Relaxed structures: amorphous SiO2/HfO2 with an oxide layer of 50% Li and 50% Tm

Each slab has the added oxide between SiO2 below and HfO2 above. Learned potentials melted, quenched and relaxed it. DFT then relaxed only its middle, for up to 12 steps.

A slab (Hf24Li4O104Si24Tm4), relaxed in r2SCAN:
160
Lattice="10.5 0 0 0 10.5 0 0 0 28" pbc="T T F"
O 4.412 6.795 5.094
O 7.144 5.593 5.196
O 6.762 8.245 5.234
O 9.366 8.758 5.242
O 7.743 0.365 5.428
O 1.712 7.989 5.425
O 1.966 5.513 5.63
Si 6.051 6.814 5.609
O 9.973 4.476 5.677
Si 2.872 6.86 5.815
Si 7.913 9.271 5.823
O 7.751 3.126 5.973
Si 8.308 4.665 5.999
O 5.55 1.588 6.104
Si 0.274 8.526 6.062
Si 7.18 1.645 6.303
Si 0.908 4.649 6.536
O 0.64 10.018 6.553
O 3.124 0.401 6.655
O 1.903 3.441 7.059
Si 4.538 0.977 7.222
O 5.881 6.712 7.221
O 10.245 7.582 7.262
O 8.402 5.485 7.396
O 3.268 7.054 7.393
Si 1.796 0.036 7.525
O 7.734 9.245 7.472
O 4.245 4.676 7.597
O 7.498 1.3 7.881
O 0.429 5.288 7.969
Si 4.544 6.226 7.979
Si 9.655 6.299 8.047
Si 3.195 3.532 8.071
O 5.365 10.351 8.072
O 4.045 2.17 8.18
O 1.057 1.199 8.419
Si 6.973 10.341 8.43
O 2.264 9.379 8.57
O 2.417 3.314 9.534
O 4.75 6.441 9.561
O 9.45 6.659 9.564
Si 1.475 1.986 9.804
O 7.388 10.162 9.943
Si 2.003 9.572 10.189
O 2.083 0.68 10.622
O 0.202 2.574 10.621
O 7.193 6.504 10.62
O 0.588 8.951 10.719
Si 8.734 6.175 10.916
Si 5.61 6.549 10.933
O 3.118 8.716 10.929
O 9.005 4.577 11.178
Si 7.819 0.262 11.371
O 8.31 1.864 11.362
Si 9.456 3.045 11.531
O 5.354 7.965 11.736
O 5.287 5.301 11.886
O 9.379 7.221 12
Si 10.145 8.681 12.019
O 9.033 9.869 11.962
Si 3.884 8.499 12.339
O 6.663 0.204 12.446
O 9.778 2.966 13.137
O 3.683 9.921 13.136
O 3.303 7.297 13.243
Li 6.746 8.177 13.202
O 6.813 3.661 13.318
Si 6.055 5.044 13.327
O 0.347 8.824 13.463
Li 1.769 10.261 13.509
O 7.162 6.239 13.568
Tm 7.278 1.741 13.758
O 0.049 5.431 13.932
Li 1.705 6.444 13.915
Si 10.342 3.902 14.378
O 4.949 5.163 14.488
O 5.513 8.529 14.488
O 0.752 0.809 14.763
O 1.323 3.377 14.877
Tm 8.792 6.213 14.912
Hf 4.466 10.176 15.009
Hf 4.375 6.974 15.059
O 5.939 1.006 15.2
O 8.475 0.858 15.278
Tm 9.848 9.777 15.259
O 3.152 1.284 15.488
Si 1.663 1.866 15.531
O 9.146 3.987 15.537
O 8.36 8.17 15.54
O 2.597 6.296 15.743
O 3.279 8.757 15.846
Hf 7.224 0.838 16.846
O 5.563 6.757 16.847
O 0.47 6.23 17.046
O 0.585 9.298 16.966
O 5.9 9.65 17.012
O 1.307 2.365 17.091
O 6.328 2.714 17.074
Tm 2.142 4.674 17.114
O 8.123 5.985 17.07
Hf 2.067 7.821 17.212
Hf 7.313 7.989 17.299
Hf 7.85 3.987 17.407
O 8.462 9.871 17.573
O 8.785 2.132 17.682
Li 2.217 0.411 17.945
O 4.021 4.145 17.979
O 3.045 6.411 18.316
O 3.079 9.113 18.399
O 3.848 1.097 18.464
Hf 4.915 6.004 18.604
Hf 5.061 2.606 18.664
Hf 10.46 2.613 18.659
Hf 9.925 6.148 18.688
Hf 10.074 9.432 18.702
Hf 4.829 9.804 18.741
O 8.752 7.779 18.799
O 9.111 4.288 18.879
O 0.644 0.739 19.14
O 6.34 0.883 19.119
O 1.08 4.324 19.063
O 6.354 4.426 19.077
O 0.805 7.814 19.141
O 5.992 7.878 19.117
O 5.026 2.603 20.804
O 10.28 2.602 20.78
O 5.025 6.102 20.803
O 10.278 6.1 20.78
O 5.025 9.602 20.804
O 10.278 9.601 20.78
O 2.308 2.595 20.989
O 7.553 2.604 20.987
O 2.307 6.097 20.986
O 7.552 6.102 20.988
O 2.307 9.598 20.989
O 7.55 9.603 20.99
Hf 1.193 0.847 21.268
Hf 6.437 0.853 21.285
Hf 1.193 4.346 21.265
Hf 6.437 4.352 21.286
Hf 1.192 7.847 21.265
Hf 6.437 7.851 21.285
Hf 3.773 2.596 22.387
Hf 9.03 2.601 22.367
Hf 3.772 6.096 22.385
Hf 9.03 6.1 22.367
Hf 3.773 9.596 22.387
Hf 9.029 9.601 22.367
O 10.32 0.851 22.735
O 10.323 4.348 22.736
O 10.322 7.852 22.734
O 2.624 0.846 22.808
O 5.068 0.85 22.759
O 7.882 0.854 22.802
O 2.625 4.346 22.803
O 5.068 4.35 22.761
O 7.883 4.353 22.803
O 2.625 7.846 22.803
O 5.068 7.848 22.76
O 7.883 7.851 22.802

A slab (Hf24Li4O104Si24Tm4), relaxed in r2SCAN:
160
Lattice="10.5 0 0 0 10.5 0 0 0 28" pbc="T T F"
O 4.008 6.889 5.21
O 0.987 2.714 5.348
O 1.86 5.415 5.336
O 1.375 8.033 5.393
O 0.278 0.039 5.54
O 5.607 4.732 5.58
O 6.736 7.254 5.594
O 9.162 8.438 5.747
Si 2.464 6.873 5.806
O 5.872 1.86 5.931
Si 5.41 6.345 5.904
Si 0.933 4.253 5.969
Si 0.179 8.973 6.046
O 9.908 4.815 6.075
Si 1.073 1.298 6.199
O 6.916 9.828 6.193
O 2.594 0.757 6.42
Si 6.163 3.413 6.397
O 7.766 3.491 6.416
Si 7.649 8.38 6.385
Si 6.219 0.589 6.928
Si 8.824 4.387 7.215
O 2.664 7.051 7.426
O 1.383 4.031 7.498
O 5.21 6.527 7.502
O 4.829 0.07 7.624
O 0.377 8.959 7.645
O 0.527 1.597 7.729
Si 3.307 0.58 7.875
O 5.564 3.476 7.898
O 8.032 5.595 7.895
O 7.292 1.156 8.04
O 7.77 8.082 7.995
Si 3.836 6.4 8.353
O 3.392 2.081 8.498
Si 0.557 3.048 8.477
O 9.531 3.603 8.455
O 3.46 4.846 8.476
Si 4.21 3.451 8.761
O 2.446 10.055 8.838
Si 7.963 6.797 8.984
Si 1.077 9.252 9.03
Si 7.381 1.621 9.602
O 1.404 7.823 9.695
O 9.368 6.883 9.805
O 4.111 7.051 9.781
O 8.958 1.178 9.852
O 6.75 6.495 10.044
O 0.976 3.05 10.057
O 7.416 3.136 10.104
O 0.291 9.993 10.222
O 4.709 3.26 10.272
O 5.881 8.882 10.34
O 0.977 5.52 10.589
Si 0.297 6.986 10.588
O 6.497 0.79 10.692
Si 5.462 7.358 10.657
Si 9.499 0.107 10.979
O 8.331 9.522 11.232
Tm 9.258 3.016 11.255
Si 1.416 4.149 11.293
Li 2.062 8.837 11.379
Si 6.71 9.818 11.381
Li 6.715 4.259 11.518
Si 4.194 3.007 11.79
O 2.902 4.015 11.797
O 0.334 7.747 11.969
O 3.78 1.479 12.132
O 9.812 1.125 12.17
O 5.097 7.117 12.187
O 0.408 3.803 12.471
O 5.332 3.602 12.732
O 8.345 4.242 12.671
O 6.222 9.514 12.868
O 2.301 9.835 12.861
Si 3.128 0.62 13.4
Li 0.273 1.527 13.728
Tm 0.875 8.441 13.917
Hf 4.975 8.255 13.96
Hf 9.677 4.643 14.134
O 2.146 1.63 14.167
O 0.573 6.131 14.295
O 3.13 7.57 14.309
O 4.347 0.029 14.368
O 9.787 9.735 14.447
Tm 5.468 4.492 14.636
O 6.015 6.692 14.687
O 10.236 2.969 14.979
O 3.379 4.659 15.196
O 8 5.049 15.336
Li 8.426 1.914 15.417
O 7.57 0.176 15.68
O 6.398 2.632 15.701
Tm 1.984 3.028 15.748
Hf 2.228 6.298 15.659
Si 8.879 9.697 15.77
Hf 5.552 0.566 15.997
O 1.144 8.073 16.072
O 8.394 8.169 16.14
O 5.338 8.862 16.12
Hf 7.204 6.636 16.329
O 3.98 1.8 16.428
O 0.963 4.98 16.663
O 5.751 5.131 16.75
O 9.828 10.175 17.038
Hf 7.231 3.678 17.25
O 1.575 1.72 17.367
O 8.629 2.325 17.369
O 3.425 6.743 17.408
O 8.341 5.443 17.76
Hf 0.882 8.878 17.833
O 2.785 9.511 17.932
Hf 4.534 8.592 17.966
O 5.199 0.16 18.064
Hf 10.265 1.616 18.219
Hf 10.27 5.29 18.225
Hf 3.427 1.582 18.274
O 3.327 3.573 18.322
Hf 4.471 5.191 18.303
O 5.736 7.032 18.665
O 0.582 7.057 18.714
O 0.329 3.493 18.829
O 6.007 3.601 18.774
O 0.699 0.037 18.947
O 4.57 1.761 20.405
O 9.821 1.765 20.393
O 4.57 5.261 20.405
O 9.824 5.267 20.39
O 4.566 8.768 20.405
O 9.82 8.775 20.39
O 1.852 1.766 20.596
O 7.098 1.763 20.599
O 1.853 5.263 20.592
O 7.098 5.266 20.591
O 1.849 8.767 20.598
O 7.096 8.766 20.592
Hf 0.736 0.017 20.878
Hf 5.982 0.014 20.888
Hf 0.738 3.513 20.875
Hf 5.985 3.514 20.885
Hf 0.739 7.015 20.874
Hf 5.984 7.015 20.885
Hf 3.322 1.762 21.991
Hf 8.576 1.763 21.981
Hf 3.321 5.26 21.989
Hf 8.574 5.266 21.975
Hf 3.32 8.764 21.991
Hf 8.573 8.766 21.977
O 9.869 3.516 22.346
O 9.871 7.018 22.343
O 2.174 0.015 22.412
O 4.618 0.013 22.366
O 7.428 0.013 22.41
O 9.869 0.017 22.354
O 2.174 3.515 22.412
O 4.618 3.51 22.361
O 7.429 3.518 22.406
O 2.176 7.012 22.407
O 4.619 7.013 22.361
O 7.43 7.016 22.405

A slab (Hf24Li4O104Si24Tm4), relaxed in r2SCAN:
160
Lattice="10.5 0 0 0 10.5 0 0 0 28" pbc="T T F"
O 7.545 0.778 5.094
O 10.329 0.141 5.21
O 1.851 8.677 5.322
O 4.796 1.503 5.438
O 2.401 5.958 5.54
O 2.276 0.732 5.588
O 6.737 3.185 5.606
Si 8.825 0.057 5.823
O 4.416 7.71 5.823
O 8.548 8.969 5.818
Si 6.364 1.635 5.851
Si 1.202 10.078 5.915
O 6.147 5.694 6.018
Si 2.773 7.508 5.976
O 2.776 3.269 6.098
Si 3.366 1.736 6.205
Si 2.027 4.667 6.508
O 0.393 4.509 6.554
Si 6.69 4.343 6.719
O 9.346 6.672 6.759
Si 5.548 6.995 6.78
Si 8.456 7.984 7.083
O 8.212 4.478 7.261
O 6.854 7.806 7.292
O 8.913 0.657 7.355
O 6.475 1.238 7.433
Si 9.656 5.201 7.37
O 0.888 9.844 7.506
O 2.497 7.604 7.575
O 3.584 1.217 7.721
O 5.593 3.934 7.861
O 2.55 5.073 7.996
O 4.798 6.534 8.14
Si 7.773 1.135 8.417
O 9.142 8.653 8.388
Si 3.217 6.475 8.486
Si 0.05 9.358 8.808
O 10.115 5.268 8.917
O 8.472 2.403 9.122
Si 3.733 1.298 9.303
Si 5.471 3.679 9.488
O 7.379 0.109 9.6
O 5.093 2.119 9.671
O 2.467 2.062 9.899
O 3.897 10.303 9.882
O 2.877 6.828 9.989
O 6.853 3.994 10.245
O 0.472 9.651 10.24
O 4.432 4.508 10.405
Si 10.362 4.988 10.481
Si 8.108 3.047 10.579
O 1.216 4.175 10.628
O 9.209 4.056 11.146
Si 7.25 0.293 11.218
Si 1.783 2.764 11.199
O 10.431 6.43 11.198
Si 4.301 9.936 11.412
Si 3.298 7.239 11.487
O 4.489 8.319 11.48
O 7.767 1.808 11.573
O 5.73 0.152 11.742
O 0.779 1.788 11.914
O 8.085 9.599 11.883
Si 4.09 4.421 12.027
O 2.942 3.289 12.222
O 1.991 7.901 12.171
O 3.617 5.933 12.339
Si 0.591 7.121 12.505
O 3.289 10.489 12.507
O 10.291 8.501 12.865
Tm 1.133 10.467 12.851
O 5.097 4.048 13.213
Si 8.857 9.242 13.257
Li 4.764 0.561 13.706
O 0.703 6.088 13.703
O 9.4 0.08 13.932
O 8.205 8.118 14.18
O 6.054 10.184 14.744
O 1.429 0.386 14.89
O 10.276 3.119 14.975
Hf 4.399 3.731 15.102
Li 9.831 7.468 15.131
O 4.317 1.651 15.226
Hf 0.952 4.683 15.213
Tm 8.335 3.72 15.383
O 6.339 2.898 15.487
O 2.4 3.116 15.544
O 2.949 5.523 15.458
O 6.05 6.172 15.474
Tm 6.685 8.325 15.513
O 9.546 5.631 15.678
Tm 9.871 0.432 16.04
Hf 6.049 0.948 16.283
Hf 2.602 1.198 16.273
O 10.171 8.829 16.584
O 7.548 9.973 16.858
O 8.551 2.118 17.011
O 4.355 10.317 17.035
O 4.568 4.417 17.087
O 7.842 4.614 17.264
O 0.965 5.269 17.26
Hf 6.153 5.797 17.348
Hf 2.927 5.953 17.413
O 0.996 0.461 17.456
O 7.606 7.25 17.473
Hf 9.511 5.909 17.704
O 2.342 7.831 17.812
O 4.734 7.116 17.9
O 2.94 2.125 18.13
O 6.039 2.05 18.24
Hf 0.742 9.021 18.307
Hf 7.8 3.121 18.619
Hf 8.048 8.928 18.572
Hf 4.21 8.996 18.553
Hf 4.403 3.21 18.746
O 9.812 7.512 18.801
Li 1.043 4.014 18.886
Li 1.612 1.18 19.071
O 9.556 4.417 19.083
O 2.892 4.748 19.094
O 6.142 9.527 19.125
O 9.582 10.091 19.139
O 6.192 4.518 19.153
O 2.576 9.951 19.214
O 0.91 3.364 20.779
O 4.411 3.364 20.776
O 7.914 3.366 20.775
O 0.903 8.616 20.772
O 4.412 8.614 20.772
O 7.922 8.616 20.772
O 0.91 0.643 20.966
O 4.412 0.639 20.968
O 7.913 0.642 20.963
O 0.909 5.89 20.968
O 4.41 5.889 20.969
O 7.911 5.892 20.964
Hf 2.658 4.775 21.262
Hf 6.161 4.776 21.259
Hf 9.659 4.773 21.259
Hf 2.659 10.028 21.255
Hf 6.164 10.027 21.253
Hf 9.662 10.024 21.257
Hf 0.91 2.109 22.361
Hf 4.412 2.111 22.358
Hf 7.913 2.109 22.357
Hf 0.908 7.362 22.356
Hf 4.411 7.362 22.355
Hf 7.913 7.362 22.355
O 2.661 3.404 22.734
O 6.163 3.403 22.73
O 9.657 3.401 22.733
O 2.657 8.655 22.723
O 6.164 8.654 22.723
O 9.662 8.653 22.734
O 2.661 0.963 22.782
O 6.162 0.962 22.781
O 9.661 0.958 22.784
O 2.659 6.215 22.784
O 6.161 6.214 22.782
O 9.658 6.21 22.784

A slab (Hf24Li4O104Si24Tm4), relaxed in r2SCAN:
160
Lattice="10.5 0 0 0 10.5 0 0 0 28" pbc="T T F"
O 3.939 5.173 5.222
O 6.318 6.711 5.199
O 8.316 8.392 5.378
O 9.181 1.003 5.519
O 1.421 1.264 5.453
O 1.202 4.577 5.518
O 3.978 0.631 5.654
O 8.992 4.563 5.716
O 10.44 6.802 5.725
O 5.67 9.144 5.686
O 0.269 9.429 5.654
O 6.534 1.057 5.878
Si 5.37 5.598 5.891
Si 0.126 0.5 6.037
O 6.305 4.277 6.047
Si 6.825 8.054 5.961
Si 2.709 4.539 6.11
Si 9.786 8.22 6.084
Si 10.389 5.257 6.198
Si 5.329 0.082 6.328
Si 2.78 1.459 6.322
O 3.137 3.019 6.407
Si 7.97 1.132 6.601
Si 7.769 4.099 6.706
O 8.038 2.604 7.236
O 4.993 6.322 7.292
O 2.613 5.385 7.494
O 0.086 0.824 7.649
O 7.034 8.044 7.589
O 9.595 8.329 7.7
O 8.042 10.459 7.713
O 2.591 0.856 7.823
O 10.423 5.112 7.833
O 5.168 0.045 7.951
O 7.86 4.992 8.055
Si 3.793 6.082 8.335
Si 8.206 8.943 8.278
O 3.225 7.586 8.655
Si 1.27 0.757 8.75
Si 9.235 4.966 8.925
O 1.519 9.769 9.417
Si 4.689 0.477 9.504
Li 9.371 1.74 9.576
O 4.329 5.244 9.585
O 1.009 1.925 9.784
O 9.419 3.66 9.838
Si 2.723 8.664 9.773
O 9.084 6.255 9.89
O 8.315 8.786 9.879
O 3.522 1.559 9.992
O 5.96 1.298 10.149
O 4.061 9.583 10.095
Si 2.295 2.234 10.789
O 2.431 3.88 10.842
Si 8.647 7.479 10.88
O 2.092 7.657 10.875
Si 3.892 4.637 11.002
O 7.346 3.408 11.325
Si 6.102 2.377 11.425
Si 8.975 3.274 11.432
O 9.31 1.722 11.473
O 4.856 3.456 11.486
O 7.211 7.196 11.651
O 3.603 5.798 12.085
O 9.692 7.626 12.069
O 1.894 1.854 12.267
Si 2.492 7.052 12.341
Li 0.119 0.872 12.414
O 9.712 4.295 12.453
O 6.154 1.449 12.725
O 3.127 8.383 12.983
O 1.351 6.205 13.133
Si 6.86 7.607 13.195
Tm 1.629 3.848 13.25
O 6.337 9.124 13.444
Li 7.877 0.384 13.455
Tm 9.74 6.102 13.641
O 5.519 6.811 13.677
O 9.763 0.394 14.058
O 8.028 7.205 14.242
O 5.672 3.639 14.447
Hf 4.504 8.688 14.358
Hf 5.53 1.715 14.635
O 0.522 2.822 14.611
O 4.126 0.145 14.688
O 3.073 4.093 14.714
Hf 4.772 5.335 14.913
Li 0.185 9.419 14.908
Si 0.142 1.334 15.042
O 3.41 7.048 15.111
O 1.456 0.394 15.338
O 7.185 1.062 15.384
O 9.653 5.786 16.032
O 6.257 5.759 16.2
O 9.755 1.502 16.442
O 9.567 8.953 16.448
O 4.47 1.88 16.51
Tm 7.925 7.112 16.511
O 4.324 8.885 16.532
O 6.926 8.995 16.528
Hf 3.065 0.172 16.636
Hf 8.191 0.04 16.79
Tm 2.882 3.438 16.808
O 3.883 5.354 16.904
Hf 2.958 7.285 17.054
O 1.892 9.111 17.32
O 1.028 3.887 17.572
O 1.962 1.536 17.661
O 1.197 6.782 17.85
Hf 10.233 5.34 17.903
O 6.594 3.64 18.035
Hf 5.562 5.352 18.135
Hf 0.106 8.678 18.141
O 6.811 0.349 18.239
Hf 0.123 2.096 18.19
Hf 5.644 8.938 18.163
Hf 5.553 2.015 18.268
O 6.608 7.121 18.337
O 9.273 7.148 18.55
O 4.193 0.095 18.551
O 9.603 0.091 18.564
O 4.099 3.533 18.673
O 9.323 3.624 18.666
O 4.123 7.286 18.65
O 0.057 1.88 20.276
O 5.307 1.881 20.278
O 0.058 5.39 20.274
O 5.308 5.386 20.278
O 0.059 8.888 20.275
O 5.308 8.887 20.278
O 2.78 1.891 20.472
O 8.029 1.892 20.472
O 2.78 5.39 20.473
O 8.029 5.39 20.47
O 2.78 8.889 20.471
O 8.031 8.889 20.471
Hf 3.896 0.14 20.761
Hf 9.146 0.14 20.759
Hf 3.894 3.641 20.765
Hf 9.143 3.642 20.761
Hf 3.895 7.141 20.762
Hf 9.146 7.14 20.759
Hf 1.31 1.887 21.86
Hf 6.56 1.888 21.862
Hf 1.309 5.389 21.86
Hf 6.56 5.389 21.862
Hf 1.309 8.889 21.86
Hf 6.561 8.888 21.862
O 0.016 0.14 22.232
O 5.267 0.141 22.234
O 0.017 3.641 22.23
O 5.267 3.639 22.236
O 0.016 7.141 22.232
O 5.267 7.143 22.234
O 2.457 0.139 22.285
O 7.708 0.139 22.285
O 2.457 3.639 22.288
O 7.708 3.641 22.288
O 2.457 7.139 22.286
O 7.709 7.138 22.286

A slab (Hf24Li4O104Si24Tm4), relaxed in r2SCAN:
160
Lattice="10.5 0 0 0 10.5 0 0 0 29" pbc="T T F"
O 1.486 5.811 5.487
O 2.027 2.975 5.743
O 1.448 0.438 5.781
O 0.643 8.482 5.844
O 9.312 0.175 6.162
O 3.98 1.221 6.159
O 10.128 4.132 6.24
Si 1.259 4.335 6.201
O 6.756 0.891 6.324
Si 1.515 7.2 6.397
O 5.111 9.277 6.405
Si 0.287 9.986 6.403
Si 2.407 1.551 6.477
O 3.102 7.544 6.61
Si 5.26 0.381 6.729
Si 8.188 0.898 7.136
Si 4.492 8.036 7.288
O 7.865 5.227 7.417
O 8.543 2.497 7.463
Si 9.067 4.085 7.496
O 5.612 6.841 7.484
O 1.867 4.511 7.704
O 0.76 6.857 7.803
O 0.387 9.993 8.027
O 2.063 1.444 8.107
O 5.217 0.581 8.33
Si 6.961 6.324 8.283
O 8.077 10.421 8.482
Si 0.943 5.465 8.624
O 10.018 4.666 8.747
O 7.754 7.709 8.715
O 4.125 8.691 8.745
Si 0.948 0.635 9.028
Si 7.806 9.169 9.445
Si 4.861 9.972 9.438
O 10.213 1.589 9.603
O 6.84 5.466 9.709
O 6.324 9.479 10.04
O 1.604 5.627 10.05
O 1.283 10.203 10.285
O 8.761 3.603 10.589
O 9.018 9.276 10.57
O 4.008 10.428 10.712
Si 9.406 2.143 10.947
Si 7.596 4.686 10.937
O 0.59 7.824 11.005
Si 0.114 9.332 11.056
Si 1.755 6.704 11.248
O 3.223 7.285 11.338
O 8.136 1.372 11.646
O 6.531 3.921 11.875
O 8.408 5.771 11.905
O 0.107 2.238 12.061
O 6.687 7.858 12.109
Si 3.882 0.278 12.312
Li 7.767 9.834 12.314
O 2.479 1.077 12.499
O 0.143 10.109 12.486
O 5.191 1.162 12.642
O 1.25 5.987 12.601
Tm 4.655 7.522 12.801
Si 0.902 1.044 12.883
Li 10.125 5.105 12.91
Si 7.725 6.913 12.854
Hf 6.766 2.296 12.969
O 3.857 9.465 13.291
O 8.885 7.81 13.557
O 6.844 6.142 14.033
O 3.517 6.187 14.111
O 7.903 10.123 14.288
O 0.7 1.227 14.446
O 8.123 2.512 14.409
Hf 1.582 6.637 14.491
O 5.653 3.057 14.706
O 10.263 5.705 14.692
Si 8.541 8.765 14.863
O 5.297 7.997 14.969
O 1.987 8.512 15.288
Si 6.41 6.916 15.431
O 4.865 0.517 15.47
Tm 9.313 1.003 15.451
O 3.21 2.735 15.487
Si 4.664 2.08 15.585
Tm 3.886 4.817 15.709
Hf 3.871 9.274 15.665
O 9.819 9.276 15.691
Li 1.793 1.604 15.901
O 7.672 7.822 15.904
O 1.899 5.433 16.041
Tm 7.446 3.301 16.284
O 5.877 5.772 16.447
O 9.763 3.117 16.495
Hf 10.359 5.178 16.583
O 8.338 5.201 16.975
Hf 0.919 9.314 16.982
O 2.768 0.02 17.079
O 5.26 2.636 17.074
O 0.234 0.724 17.159
O 7.936 1.378 17.285
O 0.053 7.154 17.331
O 3.858 8.089 17.297
O 3.682 4.444 17.874
Hf 10.367 2.322 18.348
O 0.575 4.253 18.306
Si 4.877 3.488 18.438
Hf 7.22 5.817 18.439
O 5.464 0.599 18.73
O 6.24 7.487 18.735
O 6.337 4.078 18.762
Hf 3.464 0.743 18.893
O 0.941 9.112 18.903
O 1.778 2.176 19.064
Hf 7.427 0.838 19.15
Hf 4.343 7.773 19.158
Hf 0.048 7.429 19.349
Hf 2.249 4.446 19.394
O 4.086 2.733 19.634
O 8.684 6.439 19.648
O 8.808 2.346 19.65
O 8.382 9.719 19.665
O 3.766 6.021 19.796
O 1.325 6.133 19.805
Li 7.498 8.17 19.834
O 3.542 9.523 19.806
O 5.04 0.873 21.431
O 10.286 0.883 21.419
O 5.043 4.376 21.429
O 10.288 4.38 21.423
O 5.044 7.868 21.434
O 10.291 7.877 21.424
O 2.513 0.868 21.615
O 7.759 0.883 21.623
O 2.513 4.368 21.617
O 7.761 4.385 21.628
O 2.517 7.867 21.622
O 7.762 7.88 21.626
Hf 3.629 2.62 21.909
Hf 8.875 2.633 21.908
Hf 3.631 6.116 21.912
Hf 8.877 6.132 21.912
Hf 3.63 9.619 21.914
Hf 8.874 9.632 21.906
Hf 1.039 0.871 23.003
Hf 6.291 0.878 23.017
Hf 1.041 4.369 23.007
Hf 6.29 4.378 23.019
Hf 1.042 7.869 23.008
Hf 6.292 7.876 23.021
O 2.189 2.617 23.43
O 4.997 2.628 23.386
O 7.439 2.629 23.439
O 10.247 2.628 23.379
O 2.186 6.116 23.431
O 4.993 6.12 23.394
O 7.439 6.132 23.445
O 10.245 6.126 23.385
O 2.184 9.618 23.431
O 4.993 9.625 23.392
O 7.436 9.63 23.436
O 10.244 9.632 23.377

A slab (Hf24Li4O104Si24Tm4), relaxed in r2SCAN:
160
Lattice="10.5 0 0 0 10.5 0 0 0 28" pbc="T T F"
O 3.78 10.468 5.026
O 1.109 0.936 5.104
O 9.047 0.356 5.315
O 6.567 9.819 5.284
O 8.426 7.992 5.443
Si 2.573 0.771 5.785
Si 8.095 9.594 5.816
Si 10.237 1.318 5.939
O 10.096 2.97 5.949
O 6.473 6.124 5.941
Si 5.128 10.182 5.95
O 3.135 2.263 6.124
O 8.878 5.301 6.188
Si 7.968 6.648 6.298
O 5.051 3.951 6.469
O 5.435 1.147 6.631
O 4.681 8.892 6.835
Si 4.541 2.48 6.92
Si 9.962 4.317 6.912
Si 5.628 5.337 7.092
O 0.673 5.413 7.191
O 2.347 10.496 7.221
O 8.275 9.634 7.429
O 10.433 0.871 7.494
O 2.32 7.533 7.61
O 4.578 6.407 7.7
Si 3.906 7.888 7.848
O 7.896 7.128 7.867
Si 0.96 6.769 8.085
O 10.276 7.886 8.073
Si 1.273 0.52 8.325
O 6.603 4.826 8.29
O 9.624 3.639 8.358
Si 8.754 8.41 8.381
O 4.354 2.448 8.526
Li 7.684 0.242 9.084
O 2.026 1.763 9.074
O 7.637 2.024 9.183
O 4.165 8.473 9.314
O 2.665 4.261 9.395
Li 6.089 2.949 9.453
O 0.858 10.012 9.528
Si 3.163 2.744 9.618
Si 9.014 2.702 9.591
O 1.113 6.327 9.626
Si 6.993 5.511 9.786
O 8.369 8.931 9.839
O 10.15 1.646 10.002
O 8.512 5.833 10.04
O 6.072 6.808 10.056
Si 2.297 5.497 10.363
Si 4.694 7.5 10.505
O 3.586 6.357 10.724
Si 0.284 0.398 10.825
O 6.492 4.309 10.831
O 3.852 2.671 11.082
O 8.844 3.412 11.108
Si 8.831 8.783 11.471
O 9.545 10.229 11.628
O 1.559 5.079 11.705
Tm 9.867 5.594 11.676
O 1.472 0.772 11.789
O 9.871 7.643 11.781
O 4.913 8.428 11.769
Si 7.469 3.699 12.047
O 7.475 8.65 12.303
Si 3.949 3.003 12.717
O 6.68 2.684 12.979
O 8.099 4.867 13.024
Si 6.015 8.38 12.971
O 4.469 4.481 13.135
O 4.213 1.468 13.328
O 2.427 3.186 13.341
Tm 1.798 1.231 13.735
O 5.697 9.776 13.743
Hf 2.147 5.264 13.752
O 0.162 5.406 13.78
O 5.828 7.074 13.832
Si 4.51 0.167 14.285
O 2.51 7.081 14.323
O 0.245 0.078 14.537
O 10.087 2.674 14.51
Tm 6.034 5.131 14.625
Li 1.478 8.802 14.62
O 3.027 10.089 14.577
Hf 9.222 4.63 14.923
Si 9.811 1.215 15.132
O 8.265 0.66 15.209
O 7.97 6.23 15.326
O 5.003 3.149 15.533
Hf 6.625 1.93 15.598
O 7.569 3.644 15.584
O 2.386 4.79 15.732
O 4.976 0.599 15.783
Tm 3.084 6.943 16.357
O 4.807 5.504 16.549
O 2.473 1.701 16.556
O 1.873 8.809 16.58
Hf 3.457 3.469 16.748
O 9.983 5.374 16.668
O 4.444 8.605 16.724
O 10.084 1.317 16.773
O 9.743 8.708 16.81
Hf 3.181 10.29 16.92
Hf 8.577 6.981 17.034
Hf 8.524 10.395 17.279
O 7.038 1.275 17.432
O 7.317 8.746 17.543
O 7.347 5.922 18.137
O 1.754 6.756 18.117
O 1.881 3.586 18.217
Hf 0.799 1.828 18.34
Hf 0.695 8.608 18.253
Hf 5.518 8.686 18.336
Hf 0.535 5.124 18.374
Hf 5.593 5.252 18.363
O 4.646 3.437 18.54
O 1.764 10.467 18.461
Li 5.634 1.635 18.648
O 4.529 10.392 18.671
O 9.936 3.358 18.847
O 9.807 6.943 18.816
O 4.614 6.933 18.857
O 9.679 10.403 18.867
O 0.486 1.665 20.471
O 5.739 1.665 20.477
O 0.489 5.161 20.47
O 5.738 5.167 20.478
O 0.488 8.662 20.471
O 5.741 8.662 20.476
O 3.213 1.668 20.673
O 8.459 1.666 20.665
O 3.211 5.169 20.672
O 8.461 5.169 20.664
O 3.211 8.669 20.673
O 8.463 8.666 20.665
Hf 4.327 3.419 20.962
Hf 9.575 3.417 20.951
Hf 4.325 6.92 20.963
Hf 9.577 6.917 20.952
Hf 4.327 10.418 20.965
Hf 9.576 10.418 20.953
Hf 1.74 1.667 22.058
Hf 6.993 1.665 22.059
Hf 1.739 5.165 22.058
Hf 6.994 5.167 22.059
Hf 1.738 8.666 22.059
Hf 6.995 8.664 22.059
O 0.446 3.417 22.425
O 5.699 3.419 22.434
O 0.445 6.917 22.426
O 5.699 6.921 22.433
O 0.447 10.416 22.426
O 5.701 10.416 22.434
O 2.887 3.417 22.485
O 8.14 3.417 22.478
O 2.885 6.917 22.486
O 8.142 6.915 22.482
O 2.886 10.418 22.488
O 8.142 10.416 22.481
